Relaxed crystal structures

Ba5B4O10F2 (C2/c), relaxed in r2SCAN:
{"group": "C2/c", "cell": {"a": 20.719, "b": 7.129, "c": 8.594, "beta": 95.05}, "sites": [["Ba", "4e", 0, 0.0537, 0.25], ["Ba", "8f", 0.0851, 0.3838, 0.607], ["Ba", "8f", 0.1998, 0.1127, 0.3065], ["B", "8f", 0.0943, 0.1828, 0.994], ["B", "8f", 0.1882, 0.3685, 0.9155], ["O", "8f", 0.0417, 0.2681, 0.9186], ["O", "8f", 0.0958, -0.0008, 0.54], ["O", "8f", 0.1503, 0.2983, 0.0346], ["O", "8f", 0.187, 0.2637, 0.7833], ["O", "8f", 0.2204, 0.469, 0.4414], ["F", "8f", 0.0805, 0.3235, 0.3033]]}

Ba3Si2B6O16 (P-1), relaxed in r2SCAN:
{"group": "P-1", "cell": {"a": 5.032, "b": 7.572, "c": 8.547, "alpha": 77.17, "beta": 77.73, "gamma": 87.36}, "sites": [["Ba", "1a", 0, 0, 0], ["Ba", "2i", 0.1211, 0.5798, 0.7341], ["Si", "2i", 0.2589, 0.1738, 0.5595], ["B", "2i", 0.3167, 0.7597, 0.296], ["B", "2i", 0.469, 0.3047, 0.9755], ["B", "2i", 0.4787, 0.0916, 0.253], ["O", "2i", 0.0287, 0.7267, 0.3888], ["O", "2i", 0.2003, 0.3242, 0.9943], ["O", "2i", 0.2786, 0.972, 0.6724], ["O", "2i", 0.2847, 0.1783, 0.3665], ["O", "2i", 0.3551, 0.6391, 0.1784], ["O", "2i", 0.3655, 0.9451, 0.2048], ["O", "2i", 0.4041, 0.7715, 0.8954], ["O", "2i", 0.4987, 0.7057, 0.4147]]}

BaAlBO4 (Cm), relaxed in r2SCAN:
{"group": "Cm", "cell": {"a": 8.806, "b": 5.204, "c": 5.036, "beta": 124.73}, "sites": [["Ba", "2a", 0, 0, 0], ["Al", "2a", 0.4825, 0, 0.4853], ["B", "2a", 0.7306, 0, 0.2335], ["O", "2a", 0.5665, 0, 0.2445], ["O", "2a", 0.6664, 0, 0.8917], ["O", "4b", 0.3439, 0.2695, 0.3984]]}

BaAlBO4 (P21/c), relaxed in r2SCAN:
{"group": "P2_1/c", "cell": {"a": 9.277, "b": 9.98, "c": 10.8, "beta": 123.24}, "sites": [["Ba", "4e", 0.185, 0.0733, 0.5022], ["Ba", "4e", 0.412, 0.8233, 0.0383], ["Al", "4e", 0.0752, 0.1929, 0.1223], ["Al", "4e", 0.0406, 0.8928, 0.2113], ["B", "4e", 0.4148, 0.9654, 0.3942], ["B", "4e", 0.3954, 0.0936, 0.1798], ["O", "4e", 0.9922, 0.0638, 0.1712], ["O", "4e", -0.0085, 0.2105, 0.9318], ["O", "4e", 0.0433, 0.3483, 0.1805], ["O", "4e", 0.3019, 0.1947, 0.192], ["O", "4e", 0.2639, 0.8915, 0.353], ["O", "4e", 0.4494, -0.017, 0.2774], ["O", "4e", 0.4319, 0.0961, 0.4719], ["O", "4e", 0.4432, 0.092, 0.0835]]}

BaAlBO4 (R3), relaxed in r2SCAN:
{"group": "R3", "cell": {"a": 5.055, "c": 12.818}, "sites": [["Ba", "3a", 0, 0, 0], ["Al", "3a", 0, 0, 0.4893], ["B", "3a", 0, 0, 0.2379], ["O", "3a", 0, 0, 0.3533], ["O", "9b", 0.0314, 0.4311, 0.8658]]}
